Relaxed structures from a DFT study of a vacancy of O next to a vacancy of O in BeO (P63mc)

They can include metastable forms and reference structures, such as a clean host or a free molecule. Learned potentials proposed many of the starting structures, and made any amorphous part.

A periodic cell (Be150O148, charge +2), relaxed in DD-r2SCAN (33.8% exact exchange):
298
Lattice="13.3467 0 0 -6.6734 11.5586 0 0 0 12.998" pbc="T T T"
Be 2.681 1.532 0.015
Be 5.344 1.535 0.001
Be 8.002 1.535 0.001
Be 10.666 1.535 0.017
Be 4.061 3.858 -0.001
Be 6.672 3.855 0
Be 9.283 3.857 0.001
Be -2.704 6.215 0.002
Be -0.003 6.18 0.015
Be 2.702 6.212 -0.001
Be 5.347 6.17 0.001
Be 7.998 6.17 0.002
Be -4.006 8.476 0.001
Be -1.333 8.485 0.001
Be 1.332 8.485 0.001
Be 4.005 8.475 0
Be 6.673 8.466 0.002
Be -5.313 10.733 0.002
Be 5.312 10.735 0.001
Be -2.661 10.786 0.001
Be 0 10.788 0.001
Be 2.661 10.787 0.001
Be 0.001 1.154 0.131
Be -1.67 4.048 0.131
Be 1.653 4.037 0.112
O 0 1.539 1.621
O 2.669 1.542 1.64
O 5.338 1.541 1.635
O 8.008 1.541 1.636
O 10.677 1.542 1.643
O -1.337 3.854 1.621
O 1.333 3.852 1.61
O 3.999 3.851 1.629
O 6.672 3.852 1.634
O 9.346 3.851 1.632
O -2.667 6.163 1.632
O 0 6.165 1.64
O 2.664 6.162 1.629
O 5.337 6.164 1.635
O 8.008 6.164 1.636
O -4.004 8.477 1.635
O -1.335 8.477 1.636
O 1.334 8.477 1.635
O 4.003 8.477 1.634
O 6.673 8.477 1.636
O -5.339 10.792 1.632
O -2.67 10.788 1.636
O 0 10.788 1.637
O 2.669 10.788 1.636
O 5.338 10.792 1.632
Be 1.364 0.757 2.196
Be 4.017 0.763 2.173
Be 6.673 0.768 2.17
Be 9.329 0.763 2.174
Be 11.982 0.757 2.197
Be -0.001 3.082 2.162
Be 2.694 3.064 2.191
Be 5.347 3.078 2.172
Be 7.999 3.078 2.173
Be 10.65 3.064 2.197
Be -1.332 5.427 2.196
Be 1.331 5.425 2.191
Be 4.011 5.398 2.172
Be 6.673 5.394 2.17
Be 9.334 5.399 2.174
Be -2.67 7.716 2.173
Be 0 7.722 2.173
Be 2.669 7.716 2.172
Be 5.338 7.706 2.17
Be 8.007 7.706 2.171
Be -3.996 10.012 2.173
Be -1.332 10.019 2.17
Be 1.332 10.02 2.17
Be 3.995 10.013 2.173
Be 6.673 10.008 2.174
O 1.333 0.773 3.807
O 4.003 0.771 3.803
O 6.673 0.772 3.803
O 9.343 0.771 3.804
O 12.014 0.773 3.808
O 0 3.083 3.785
O 2.666 3.083 3.804
O 5.337 3.083 3.801
O 8.009 3.083 3.802
O 10.68 3.083 3.808
O -1.334 5.393 3.807
O 1.334 5.392 3.804
O 4.003 5.394 3.799
O 6.673 5.394 3.802
O 9.343 5.394 3.802
O -2.669 7.705 3.802
O 0 7.706 3.803
O 2.669 7.705 3.801
O 5.338 7.706 3.802
O 8.008 7.706 3.803
O -4.005 10.018 3.802
O -1.335 10.018 3.803
O 1.335 10.018 3.803
O 4.005 10.018 3.802
O 6.673 10.019 3.802
Be 0 1.54 4.339
Be 2.677 1.537 4.34
Be 5.342 1.541 4.336
Be 8.005 1.541 4.337
Be 10.67 1.537 4.343
Be -1.336 3.854 4.339
Be 1.336 3.854 4.336
Be 4.012 3.857 4.335
Be 6.673 3.855 4.335
Be 9.335 3.857 4.339
Be -2.677 6.17 4.338
Be 0 6.174 4.34
Be 2.677 6.17 4.335
Be 5.341 6.167 4.334
Be 8.005 6.167 4.335
Be -4.006 8.476 4.336
Be -1.336 8.48 4.336
Be 1.335 8.48 4.336
Be 4.005 8.476 4.335
Be 6.673 8.473 4.335
Be -5.338 10.779 4.338
Be -2.667 10.786 4.336
Be 0 10.789 4.335
Be 2.667 10.786 4.337
Be 5.338 10.78 4.339
O 2.671 1.542 5.969
O 5.339 1.542 5.97
O 8.008 1.542 5.971
O 10.677 1.542 5.972
O 0.001 1.55 5.981
O -1.327 3.85 5.981
O 1.33 3.851 5.979
O 4.004 3.854 5.967
O 6.673 3.853 5.97
O 9.344 3.854 5.97
O -2.67 6.165 5.969
O 0.001 6.166 5.969
O 2.67 6.165 5.967
O 5.338 6.165 5.969
O 8.008 6.165 5.969
O -4.004 8.477 5.969
O -1.335 8.477 5.97
O 1.335 8.477 5.97
O 4.004 8.477 5.97
O 6.673 8.477 5.969
O -5.339 10.788 5.969
O -2.67 10.789 5.97
O 0 10.789 5.97
O 2.67 10.789 5.971
O 5.34 10.789 5.97
Be 1.343 0.763 6.491
Be 4.01 0.767 6.498
Be 6.674 0.77 6.499
Be 9.337 0.768 6.499
Be 12.005 0.765 6.493
Be 0.002 3.084 6.487
Be 2.682 3.079 6.484
Be 5.343 3.082 6.498
Be 8.005 3.082 6.499
Be 10.668 3.08 6.493
Be -1.337 5.406 6.491
Be 1.338 5.407 6.484
Be 4.008 5.397 6.497
Be 6.673 5.395 6.498
Be 9.339 5.397 6.499
Be -2.67 7.71 6.498
Be 0 7.714 6.498
Be 2.67 7.71 6.498
Be 5.339 7.706 6.498
Be 8.007 7.706 6.498
Be -4.001 10.015 6.498
Be -1.333 10.019 6.499
Be 1.334 10.019 6.499
Be 4.002 10.016 6.499
Be 6.673 10.014 6.499
O 1.34 0.765 8.131
O 4.003 0.772 8.137
O 6.673 0.772 8.137
O 9.344 0.772 8.138
O 12.011 0.769 8.134
O 2.676 3.083 8.132
O 5.337 3.084 8.138
O 8.007 3.083 8.138
O 10.675 3.084 8.134
O -1.337 5.402 8.131
O 1.338 5.4 8.132
O 4.003 5.394 8.137
O 6.673 5.395 8.136
O 9.343 5.395 8.138
O -2.67 7.707 8.137
O 0 7.704 8.137
O 2.669 7.705 8.138
O 5.338 7.705 8.136
O 8.007 7.706 8.137
O -4.004 10.017 8.137
O -1.335 10.018 8.136
O 1.335 10.018 8.137
O 4.004 10.017 8.138
O 6.673 10.018 8.138
O 0.012 3.09 8.221
Be 0.004 1.483 8.629
Be -1.384 3.886 8.629
Be 1.389 3.885 8.591
Be 2.676 1.535 8.657
Be 5.341 1.54 8.662
Be 8.005 1.54 8.663
Be 10.67 1.537 8.659
Be 4.015 3.858 8.66
Be 6.673 3.855 8.661
Be 9.331 3.856 8.662
Be -2.679 6.176 8.661
Be -0.002 6.174 8.657
Be 2.679 6.172 8.66
Be 5.341 6.166 8.662
Be 8.004 6.167 8.662
Be -4.006 8.476 8.661
Be -1.335 8.48 8.662
Be 1.335 8.48 8.662
Be 4.005 8.475 8.661
Be 6.673 8.473 8.662
Be -5.334 10.775 8.661
Be -2.667 10.786 8.662
Be 0 10.789 8.663
Be 2.667 10.787 8.663
Be 5.336 10.777 8.662
Be 0.089 3.134 10.242
O 2.66 1.549 10.304
O 5.336 1.541 10.303
O 8.01 1.541 10.303
O 10.685 1.546 10.306
O 0.011 1.559 10.294
O 3.978 3.849 10.304
O -1.314 3.854 10.294
O 6.668 3.852 10.301
O 9.352 3.851 10.306
O 2.652 6.144 10.304
O -2.664 6.161 10.305
O 0.001 6.154 10.304
O 5.331 6.161 10.303
O 8.008 6.163 10.304
O -4.005 8.476 10.301
O -1.333 8.474 10.303
O 1.333 8.474 10.303
O 4.001 8.473 10.301
O 6.671 8.478 10.304
O -5.34 10.795 10.305
O -2.671 10.791 10.303
O 0 10.788 10.302
O 2.67 10.79 10.303
O 5.341 10.798 10.306
Be 1.34 0.772 10.816
Be 4.011 0.768 10.829
Be 6.674 0.768 10.828
Be 9.338 0.768 10.828
Be 12.01 0.779 10.814
Be 2.649 3.076 10.809
Be 5.338 3.077 10.823
Be 8.003 3.079 10.822
Be 10.683 3.077 10.814
Be -1.331 5.399 10.816
Be 1.319 5.381 10.809
Be 4 5.392 10.824
Be 6.671 5.394 10.828
Be 9.339 5.396 10.824
Be -2.669 7.712 10.822
Be 0.001 7.714 10.829
Be 2.664 7.709 10.823
Be 5.337 7.704 10.828
Be 8.007 7.706 10.828
Be -3.999 10.015 10.822
Be -1.332 10.019 10.828
Be 1.332 10.02 10.828
Be 3.998 10.016 10.822
Be 6.673 10.014 10.824
O 1.329 0.773 12.471
O 3.996 0.775 12.47
O 6.673 0.77 12.468
O 9.35 0.776 12.471
O 12.02 0.776 12.47
O 2.661 3.085 12.461
O 5.342 3.079 12.463
O 8.001 3.079 12.465
O 10.686 3.087 12.47
O -1.336 5.388 12.471
O 1.333 5.386 12.461
O 4 5.392 12.471
O 6.672 5.393 12.468
O 9.345 5.393 12.473
O -2.67 7.713 12.465
O -0.001 7.698 12.47
O 2.668 7.711 12.463
O 5.337 7.706 12.468
O 8.008 7.706 12.469
O -3.998 10.014 12.465
O -1.334 10.019 12.468
O 1.333 10.018 12.468
O 3.998 10.014 12.465
O 6.673 10.02 12.473

A periodic cell (Be150O148, charge +1, net moment 1 μB), relaxed in DD-r2SCAN (33.8% exact exchange):
298
Lattice="13.3467 0 0 -6.6734 11.5586 0 0 0 12.998" pbc="T T T"
Be -0.008 1.519 0.002
Be 2.678 1.517 0.003
Be 5.342 1.54 0.001
Be 8.008 1.542 0.001
Be 10.674 1.541 0.001
Be 4.012 3.848 0.008
Be -1.339 3.851 0.008
Be 6.676 3.852 0.001
Be 9.34 3.852 0.001
Be -2.693 6.17 0.002
Be 2.775 6.227 0.004
Be 5.362 6.171 0.004
Be 8.008 6.166 0
Be -4.009 8.479 0.001
Be -1.352 8.497 0.003
Be 1.334 8.487 0.008
Be 4.02 8.495 0.004
Be 6.677 8.479 0.001
Be -5.34 10.784 0.001
Be -2.671 10.788 0.001
Be -0.001 10.793 0.001
Be 2.669 10.792 0.001
Be 5.339 10.788 0
Be 1.339 3.692 0.054
Be -0.138 6.25 0.054
O -0.001 1.543 1.634
O 2.669 1.542 1.635
O 5.338 1.542 1.637
O 8.007 1.542 1.637
O 10.677 1.542 1.636
O -1.335 3.854 1.637
O 1.334 3.851 1.625
O 4.003 3.852 1.637
O 6.673 3.853 1.636
O 9.342 3.853 1.636
O -2.669 6.164 1.634
O -0.003 6.167 1.625
O 2.665 6.163 1.605
O 5.337 6.165 1.635
O 8.007 6.165 1.636
O -4.005 8.476 1.636
O -1.335 8.477 1.635
O 1.333 8.477 1.637
O 4.002 8.477 1.635
O 6.672 8.477 1.637
O -5.34 10.789 1.636
O -2.67 10.788 1.636
O -0.001 10.789 1.637
O 2.669 10.789 1.636
O 5.337 10.789 1.636
Be 1.334 0.767 2.17
Be 4.007 0.768 2.17
Be 6.674 0.772 2.168
Be 9.341 0.772 2.168
Be 12.007 0.768 2.169
Be -0.015 3.074 2.178
Be 2.683 3.074 2.178
Be 5.344 3.079 2.169
Be 8.007 3.081 2.168
Be 10.67 3.079 2.169
Be -1.35 5.386 2.178
Be 1.336 5.396 2.152
Be 4.012 5.389 2.168
Be 6.676 5.393 2.169
Be 9.338 5.393 2.169
Be -2.674 7.708 2.17
Be -0.001 7.723 2.178
Be 2.668 7.717 2.168
Be 5.341 7.708 2.169
Be 8.007 7.706 2.169
Be -4.005 10.018 2.169
Be -1.336 10.023 2.17
Be 1.334 10.025 2.169
Be 4.003 10.022 2.169
Be 6.672 10.018 2.169
O 1.333 0.771 3.803
O 4.003 0.771 3.803
O 6.672 0.771 3.804
O 9.342 0.771 3.804
O 12.011 0.771 3.803
O -0.001 3.083 3.802
O 2.668 3.083 3.802
O 5.337 3.083 3.803
O 8.007 3.083 3.804
O 10.677 3.083 3.803
O -1.335 5.394 3.802
O 1.334 5.395 3.786
O 4 5.395 3.797
O 6.671 5.394 3.803
O 9.342 5.395 3.803
O -2.67 7.706 3.803
O -0.001 7.705 3.802
O 2.668 7.703 3.797
O 5.337 7.706 3.802
O 8.007 7.706 3.803
O -4.005 10.018 3.803
O -1.336 10.017 3.803
O 1.334 10.017 3.803
O 4.003 10.017 3.803
O 6.672 10.018 3.803
Be -0.002 1.537 4.335
Be 2.668 1.537 4.334
Be 5.339 1.54 4.334
Be 8.007 1.542 4.334
Be 10.675 1.54 4.334
Be -1.339 3.851 4.336
Be 1.334 3.853 4.33
Be 4.006 3.852 4.332
Be 6.674 3.853 4.334
Be 9.34 3.853 4.334
Be -2.674 6.167 4.335
Be -0.002 6.165 4.33
Be 2.669 6.165 4.327
Be 5.34 6.166 4.331
Be 8.006 6.166 4.334
Be -4.007 8.477 4.334
Be -1.339 8.479 4.334
Be 1.334 8.48 4.332
Be 4.005 8.478 4.332
Be 6.673 8.477 4.334
Be -5.34 10.787 4.334
Be -2.671 10.788 4.334
Be -0.001 10.79 4.334
Be 2.669 10.79 4.334
Be 5.338 10.788 4.334
O -0.001 1.542 5.97
O 2.668 1.542 5.969
O 5.337 1.542 5.971
O 8.007 1.541 5.971
O 10.676 1.541 5.971
O -1.336 3.853 5.969
O 1.334 3.856 5.968
O 4.002 3.854 5.968
O 6.671 3.853 5.971
O 9.341 3.853 5.971
O -2.67 6.165 5.97
O 0.001 6.164 5.968
O 2.666 6.164 5.967
O 5.335 6.164 5.969
O 8.006 6.164 5.971
O -4.006 8.476 5.97
O -1.336 8.476 5.969
O 1.334 8.476 5.968
O 4.001 8.475 5.969
O 6.671 8.476 5.97
O -5.34 10.788 5.97
O -2.671 10.788 5.97
O -0.001 10.788 5.971
O 2.668 10.788 5.971
O 5.337 10.788 5.971
Be 1.333 0.769 6.499
Be 4.004 0.77 6.499
Be 6.673 0.771 6.499
Be 9.341 0.771 6.499
Be 12.01 0.77 6.499
Be -0.004 3.08 6.494
Be 2.671 3.079 6.493
Be 5.339 3.081 6.498
Be 8.007 3.082 6.499
Be 10.674 3.081 6.499
Be -1.339 5.393 6.494
Be 1.333 5.394 6.483
Be 4.006 5.393 6.487
Be 6.672 5.394 6.499
Be 9.34 5.394 6.499
Be -2.672 7.707 6.499
Be -0.003 7.71 6.493
Be 2.669 7.71 6.487
Be 5.338 7.706 6.498
Be 8.006 7.706 6.499
Be -4.006 10.017 6.499
Be -1.336 10.019 6.499
Be 1.333 10.02 6.498
Be 4.003 10.018 6.499
Be 6.672 10.017 6.499
O 1.333 0.771 8.137
O 4.002 0.771 8.137
O 6.672 0.771 8.137
O 9.342 0.77 8.137
O 12.011 0.77 8.138
O 0.001 3.084 8.135
O 2.668 3.082 8.134
O 5.334 3.085 8.138
O 8.006 3.083 8.137
O 10.677 3.083 8.137
O -1.334 5.395 8.135
O 1.338 5.397 8.147
O 3.997 5.396 8.139
O 6.667 5.396 8.139
O 9.341 5.395 8.138
O -2.67 7.706 8.137
O -0.002 7.706 8.134
O 2.667 7.7 8.139
O 5.335 7.704 8.138
O 8.005 7.706 8.137
O -4.006 10.017 8.137
O -1.336 10.017 8.137
O 1.334 10.014 8.138
O 4.001 10.013 8.139
O 6.671 10.017 8.137
Be 1.336 3.838 8.643
Be -0.013 6.175 8.643
Be 2.678 6.171 8.607
Be -0.002 1.538 8.663
Be 2.669 1.536 8.663
Be 5.338 1.541 8.664
Be 8.007 1.541 8.664
Be 10.675 1.54 8.664
Be -1.338 3.852 8.66
Be 4.003 3.85 8.663
Be 6.672 3.853 8.664
Be 9.34 3.853 8.664
Be -2.674 6.166 8.663
Be 5.337 6.168 8.666
Be 8.005 6.166 8.664
Be -4.007 8.477 8.664
Be -1.34 8.48 8.663
Be 1.331 8.478 8.663
Be 4.005 8.475 8.666
Be 6.672 8.476 8.664
Be -5.341 10.786 8.664
Be -2.672 10.788 8.663
Be -0.002 10.789 8.664
Be 2.668 10.788 8.664
Be 5.337 10.786 8.664
O 0.002 1.55 10.304
O 2.667 1.548 10.304
O 5.336 1.544 10.303
O 8.007 1.541 10.303
O 10.677 1.542 10.303
O -1.331 3.856 10.303
O 1.342 3.875 10.301
O 3.995 3.86 10.305
O 6.67 3.854 10.303
O 9.343 3.853 10.303
O -2.662 6.163 10.304
O 0.022 6.161 10.301
O 5.312 6.161 10.306
O 8.002 6.164 10.303
O -4.005 8.475 10.303
O -1.331 8.472 10.304
O 1.336 8.467 10.305
O 3.986 8.456 10.306
O 6.665 8.473 10.303
O -5.341 10.789 10.303
O -2.671 10.788 10.302
O 0 10.786 10.303
O 2.667 10.786 10.303
O 5.334 10.785 10.303
Be 1.411 5.439 10.591
Be 1.333 0.77 10.828
Be 4.005 0.77 10.828
Be 6.673 0.772 10.83
Be 9.341 0.772 10.83
Be 12.009 0.77 10.828
Be -0.003 3.09 10.822
Be 2.672 3.085 10.825
Be 5.342 3.082 10.832
Be 8.007 3.082 10.83
Be 10.674 3.081 10.83
Be -1.33 5.389 10.822
Be 3.983 5.388 10.833
Be 6.668 5.391 10.83
Be 9.34 5.393 10.828
Be -2.672 7.707 10.828
Be 0.003 7.708 10.825
Be 2.653 7.692 10.833
Be 5.332 7.703 10.832
Be 8.004 7.706 10.83
Be -4.006 10.017 10.83
Be -1.336 10.02 10.828
Be 1.335 10.022 10.832
Be 3.998 10.016 10.83
Be 6.671 10.016 10.83
O 1.334 0.772 12.47
O 4.005 0.77 12.467
O 6.673 0.771 12.468
O 9.342 0.772 12.468
O 12.011 0.772 12.467
O 0.008 3.091 12.467
O 2.666 3.086 12.469
O 5.335 3.084 12.469
O 8.008 3.083 12.468
O 10.683 3.087 12.469
O -1.324 5.398 12.467
O 4.008 5.394 12.468
O 6.674 5.394 12.467
O 9.343 5.394 12.467
O -2.669 7.706 12.47
O 0 7.703 12.47
O 2.671 7.711 12.468
O 5.338 7.706 12.471
O 8.007 7.706 12.469
O -4.005 10.018 12.469
O -1.335 10.019 12.468
O 1.333 10.015 12.469
O 4.004 10.019 12.467
O 6.672 10.018 12.469

A periodic cell (Be150O148), relaxed in DD-r2SCAN (33.8% exact exchange):
298
Lattice="13.3467 0 0 -6.6734 11.5586 0 0 0 12.998" pbc="T T T"
Be 0.003 1.545 0
Be 2.666 1.544 0.001
Be 5.338 1.542 0
Be 8.007 1.541 0
Be 10.678 1.542 0
Be -1.331 3.856 0
Be 6.672 3.854 0
Be 9.343 3.853 0
Be -2.665 6.166 0
Be 8.008 6.165 0
Be -4.004 8.476 0
Be -1.334 8.473 0.001
Be 6.673 8.476 0
Be -5.339 10.789 0
Be -2.67 10.788 0
Be 0 10.787 0
Be 2.669 10.787 0
Be 5.338 10.788 0
O 0 1.543 1.636
O 2.668 1.542 1.637
O 5.338 1.542 1.637
O 8.007 1.541 1.637
O 10.677 1.541 1.637
O -1.335 3.853 1.636
O 1.334 3.855 1.624
O 4.004 3.853 1.634
O 6.673 3.853 1.637
O 9.342 3.853 1.637
O -2.669 6.164 1.636
O 0.001 6.164 1.624
O 2.663 6.162 1.609
O 5.337 6.165 1.634
O 8.007 6.165 1.637
O -4.004 8.476 1.637
O -1.335 8.476 1.637
O 1.334 8.477 1.634
O 4.003 8.475 1.634
O 6.673 8.476 1.637
O -5.339 10.789 1.637
O -2.67 10.788 1.637
O 0 10.788 1.637
O 2.669 10.788 1.637
O 5.338 10.788 1.637
Be 1.338 5.396 2.142
Be 1.334 0.771 2.166
Be 4.004 0.771 2.166
Be 6.673 0.771 2.166
Be 9.342 0.77 2.166
Be 12.012 0.771 2.166
Be 0 3.084 2.162
Be 2.669 3.084 2.161
Be 5.337 3.083 2.166
Be 8.007 3.083 2.166
Be 10.677 3.083 2.166
Be -1.333 5.394 2.162
Be 3.997 5.396 2.152
Be 6.671 5.394 2.165
Be 9.342 5.394 2.166
Be -2.669 7.706 2.166
Be 0.001 7.705 2.161
Be 2.667 7.699 2.152
Be 5.337 7.705 2.165
Be 8.007 7.706 2.166
Be -4.005 10.018 2.167
Be -1.335 10.017 2.166
Be 1.335 10.017 2.166
Be 4.003 10.016 2.165
Be 6.673 10.018 2.166
O 1.334 0.771 3.804
O 4.003 0.771 3.804
O 6.673 0.771 3.804
O 9.342 0.77 3.804
O 12.012 0.771 3.804
O 0.001 3.083 3.801
O 2.668 3.084 3.8
O 5.337 3.083 3.803
O 8.007 3.083 3.804
O 10.677 3.083 3.804
O -1.334 5.395 3.801
O 1.334 5.394 3.793
O 4.001 5.395 3.796
O 6.672 5.394 3.803
O 9.342 5.394 3.804
O -2.67 7.706 3.804
O 0 7.705 3.8
O 2.668 7.703 3.796
O 5.338 7.706 3.803
O 8.007 7.706 3.804
O -4.005 10.018 3.804
O -1.335 10.017 3.804
O 1.334 10.017 3.803
O 4.003 10.017 3.803
O 6.673 10.018 3.804
Be 0 1.543 4.332
Be 2.668 1.543 4.332
Be 5.338 1.542 4.333
Be 8.007 1.541 4.333
Be 10.677 1.541 4.333
Be -1.334 3.854 4.331
Be 1.334 3.856 4.328
Be 4.002 3.855 4.329
Be 6.672 3.853 4.333
Be 9.342 3.853 4.333
Be -2.669 6.164 4.332
Be 0.002 6.163 4.328
Be 2.667 6.164 4.325
Be 5.335 6.164 4.33
Be 8.007 6.165 4.333
Be -4.005 8.476 4.333
Be -1.334 8.475 4.332
Be 1.335 8.474 4.329
Be 4.002 8.474 4.33
Be 6.672 8.476 4.333
Be -5.34 10.788 4.333
Be -2.67 10.788 4.333
Be 0 10.788 4.333
Be 2.669 10.787 4.333
Be 5.338 10.788 4.333
O 0 1.543 5.971
O 2.668 1.543 5.97
O 5.338 1.542 5.971
O 8.007 1.541 5.971
O 10.677 1.541 5.971
O -1.334 3.854 5.97
O 1.335 3.856 5.969
O 4.002 3.855 5.97
O 6.672 3.853 5.971
O 9.342 3.853 5.971
O -2.669 6.164 5.971
O 0.002 6.164 5.969
O 2.668 6.164 5.967
O 5.335 6.164 5.97
O 8.007 6.164 5.971
O -4.004 8.476 5.971
O -1.334 8.475 5.97
O 1.335 8.474 5.97
O 4.001 8.474 5.97
O 6.672 8.476 5.97
O -5.34 10.789 5.971
O -2.67 10.788 5.971
O 0 10.787 5.971
O 2.669 10.787 5.971
O 5.337 10.788 5.971
Be 1.334 0.771 6.5
Be 4.003 0.771 6.5
Be 6.672 0.771 6.5
Be 9.342 0.77 6.5
Be 12.012 0.771 6.5
Be 0.001 3.084 6.5
Be 2.668 3.084 6.499
Be 5.337 3.084 6.5
Be 8.007 3.083 6.5
Be 10.677 3.083 6.499
Be -1.333 5.395 6.5
Be 1.337 5.396 6.498
Be 4 5.396 6.498
Be 6.671 5.395 6.5
Be 9.342 5.394 6.5
Be -2.669 7.705 6.5
Be 0 7.704 6.499
Be 2.668 7.702 6.498
Be 5.337 7.705 6.499
Be 8.007 7.706 6.5
Be -4.005 10.018 6.5
Be -1.335 10.017 6.5
Be 1.334 10.016 6.5
Be 4.003 10.016 6.5
Be 6.672 10.017 6.5
O 1.334 0.772 8.137
O 4.003 0.771 8.137
O 6.672 0.77 8.137
O 9.342 0.77 8.137
O 12.012 0.771 8.138
O 0.003 3.086 8.14
O 2.667 3.084 8.138
O 5.335 3.085 8.138
O 8.006 3.083 8.137
O 10.678 3.083 8.137
O -1.33 5.395 8.14
O 1.341 5.398 8.146
O 3.996 5.398 8.145
O 6.669 5.395 8.138
O 9.343 5.395 8.138
O -2.669 7.705 8.137
O 0 7.703 8.138
O 2.668 7.697 8.145
O 5.337 7.705 8.137
O 8.007 7.706 8.137
O -4.005 10.018 8.137
O -1.335 10.016 8.137
O 1.335 10.013 8.138
O 4.002 10.014 8.138
O 6.672 10.017 8.137
Be 0 1.543 8.667
Be 2.668 1.543 8.667
Be 5.337 1.543 8.666
Be 8.007 1.541 8.666
Be 10.677 1.541 8.666
Be -1.334 3.854 8.667
Be 1.337 3.859 8.672
Be 3.999 3.856 8.669
Be 6.671 3.854 8.666
Be 9.342 3.853 8.666
Be -2.668 6.164 8.667
Be 0.007 6.165 8.672
Be 2.668 6.164 8.684
Be 5.333 6.166 8.671
Be 8.006 6.165 8.667
Be -4.005 8.476 8.666
Be -1.334 8.475 8.667
Be 1.334 8.471 8.669
Be 4.002 8.471 8.671
Be 6.672 8.476 8.666
Be -5.34 10.788 8.666
Be -2.67 10.788 8.666
Be 0 10.787 8.666
Be 2.669 10.786 8.666
Be 5.337 10.787 8.667
O 0.001 1.547 10.304
O 2.668 1.547 10.304
O 5.336 1.544 10.303
O 8.007 1.541 10.303
O 10.677 1.541 10.303
O -1.334 3.854 10.303
O 1.338 3.87 10.313
O 3.996 3.862 10.304
O 6.67 3.854 10.303
O 9.342 3.853 10.303
O -2.665 6.163 10.304
O 0.016 6.16 10.313
O 5.322 6.164 10.305
O 8.004 6.164 10.304
O -4.004 8.476 10.303
O -1.331 8.473 10.304
O 1.338 8.465 10.304
O 3.994 8.463 10.305
O 6.669 8.475 10.303
O -5.34 10.789 10.303
O -2.669 10.788 10.303
O 0.001 10.785 10.303
O 2.668 10.786 10.303
O 5.336 10.786 10.304
Be 1.334 0.773 10.832
Be 4.002 0.773 10.832
Be 6.672 0.77 10.832
Be 9.342 0.77 10.832
Be 12.012 0.771 10.832
Be 0.001 3.092 10.835
Be 2.667 3.092 10.835
Be 5.335 3.088 10.833
Be 8.006 3.083 10.832
Be 10.677 3.083 10.832
Be -1.326 5.391 10.835
Be 3.962 5.409 10.828
Be 6.665 5.393 10.834
Be 9.343 5.394 10.832
Be -2.668 7.705 10.832
Be 0.007 7.7 10.835
Be 2.661 7.663 10.828
Be 5.331 7.702 10.833
Be 8.006 7.705 10.832
Be -4.005 10.018 10.832
Be -1.334 10.016 10.832
Be 1.337 10.012 10.833
Be 3.999 10.011 10.834
Be 6.671 10.017 10.832
Be 1.371 5.415 10.856
O 1.334 0.772 12.469
O 4.002 0.773 12.469
O 6.672 0.77 12.469
O 9.343 0.771 12.469
O 12.013 0.773 12.469
O 0.005 3.092 12.468
O 2.665 3.09 12.469
O 5.336 3.083 12.468
O 8.008 3.083 12.469
O 10.68 3.084 12.469
O -1.324 5.394 12.468
O 4.002 5.393 12.462
O 6.671 5.395 12.469
O 9.345 5.395 12.469
O -2.668 7.705 12.469
O 0.004 7.699 12.469
O 2.667 7.705 12.462
O 5.338 7.706 12.469
O 8.008 7.706 12.469
O -4.004 10.018 12.469
O -1.334 10.016 12.469
O 1.334 10.016 12.468
O 4.003 10.016 12.469
O 6.673 10.018 12.469
Be 2.63 6.142 12.93
Be 1.337 3.88 12.983
Be 4.001 3.856 12.995
Be 0.024 6.153 12.983
Be 5.334 6.167 12.996
Be 1.336 8.473 12.995
Be 4.003 8.472 12.996
